Relaxed structures: P-3m1 CaI2(0001) on Fd-3m Si(111)

3 cells of CaI2(0001) on 4 of Si(111), with [01-10] along [10-1]; the film is strained by −0.9% and −0.9% in the plane and +0.9% along its normal. The learned potential PET-MAD placed the film on the substrate, for up to three pairs of terminations. DFT then relaxed up to 6 Å on each side of the interface, with the rest of the substrate held and the rest of the film rigid, and the same atoms of each slab alone.

The interface (9 Ca, 4 H, 18 I and 64 Si atoms), relaxed in r2SCAN+rVV10:
95
Lattice="7.6806 0 0 -3.8403 6.6516 0 0 0 60.48" pbc="T T F"
H 0.012 0.006 7.648
H 3.852 0.006 7.648
H -1.909 3.332 7.648
H 1.932 3.332 7.648
Si 0.009 0.004 9.142
Si 3.849 0.004 9.142
Si -1.912 3.33 9.142
Si 1.929 3.33 9.142
Si 1.928 1.111 9.898
Si 5.768 1.111 9.898
Si 0.008 4.437 9.898
Si 3.848 4.437 9.898
Si 1.929 1.112 12.247
Si 5.77 1.112 12.247
Si 0.009 4.438 12.247
Si 3.85 4.438 12.247
Si 0.01 2.22 13.027
Si 3.85 2.22 13.027
Si -1.911 5.546 13.027
Si 1.93 5.546 13.027
Si 0 2.217 15.374
Si 3.84 2.217 15.374
Si -1.92 5.543 15.374
Si 1.92 5.543 15.374
Si 0 0 16.158
Si 3.84 0 16.158
Si -1.92 3.326 16.158
Si 1.92 3.326 16.158
Si 0 0 18.509
Si 3.84 0 18.509
Si -1.92 3.326 18.509
Si 1.92 3.326 18.509
Si 1.92 1.109 19.293
Si 5.76 1.109 19.293
Si 0 4.434 19.293
Si 3.84 4.434 19.293
Si 1.92 1.109 21.645
Si 5.76 1.109 21.645
Si 0 4.434 21.645
Si 3.84 4.434 21.645
Si 0 2.217 22.429
Si 3.84 2.217 22.429
Si -1.92 5.543 22.429
Si 1.92 5.543 22.429
Si 0 2.217 24.78
Si 3.84 2.217 24.78
Si -1.92 5.543 24.78
Si 1.92 5.543 24.78
Si 0 0 25.564
Si 3.84 0 25.564
Si -1.92 3.326 25.564
Si 1.92 3.326 25.564
Si 3.841 0.002 27.924
Si 7.679 0 27.936
Si 1.921 3.321 27.924
Si 5.755 3.325 27.925
Si 1.918 1.104 28.713
Si 5.761 1.109 28.717
Si -0.001 4.433 28.702
Si 3.836 4.436 28.713
Si 2.029 1.175 31.087
Si 5.638 1.186 31.093
Si 3.833 4.307 31.089
Si -0.01 4.436 31.105
Si -0.004 2.179 31.538
Si -1.964 5.566 31.543
Si 1.946 5.571 31.512
Si 3.828 2.224 32.2
I -1.242 2.289 35.111
I 2.477 4.569 35.099
I -1.364 6.649 35.113
Ca 3.798 2.287 36.783
Ca 7.637 0.068 36.951
Ca -0.042 4.503 36.954
I 5.051 0.116 38.685
I 1.292 2.286 38.685
I 5.049 4.457 38.685
I 2.515 0.071 42.133
I 6.355 2.288 42.133
I 2.515 4.505 42.133
Ca 7.635 0.071 43.928
Ca 3.795 2.288 43.928
Ca -0.045 4.505 43.928
I 5.075 0.071 45.723
I 1.235 2.288 45.723
I 5.075 4.505 45.723
I 2.515 0.07 49.168
I 6.356 2.287 49.168
I 2.515 4.504 49.168
Ca 7.634 0.065 50.966
Ca 3.794 2.282 50.966
Ca -0.046 4.499 50.966
I 5.075 0.067 52.751
I 1.235 2.284 52.751
I 5.075 4.502 52.751

The strained slab of P-3m1 CaI2(0001) alone (9 Ca and 18 I atoms), relaxed in r2SCAN+rVV10:
27
Lattice="7.6806 0 0 -3.8403 6.6516 0 0 0 30.72" pbc="T T F"
I 2.502 0.069 6.532
I 6.338 2.286 6.53
I 2.501 4.505 6.536
Ca 7.622 0.071 8.321
Ca 3.781 2.285 8.321
Ca -0.061 4.503 8.321
I 5.062 0.068 10.111
I 1.222 2.287 10.116
I 5.062 4.505 10.114
I 2.508 0.07 13.572
I 6.349 2.287 13.572
I 2.508 4.505 13.572
Ca 7.628 0.07 15.366
Ca 3.788 2.287 15.366
Ca -0.052 4.505 15.366
I 5.068 0.07 17.161
I 1.228 2.287 17.161
I 5.068 4.505 17.161
I 2.508 0.07 20.607
I 6.349 2.287 20.607
I 2.508 4.504 20.607
Ca 7.627 0.064 22.404
Ca 3.787 2.281 22.404
Ca -0.053 4.499 22.404
I 5.068 0.067 24.19
I 1.228 2.284 24.19
I 5.068 4.501 24.19
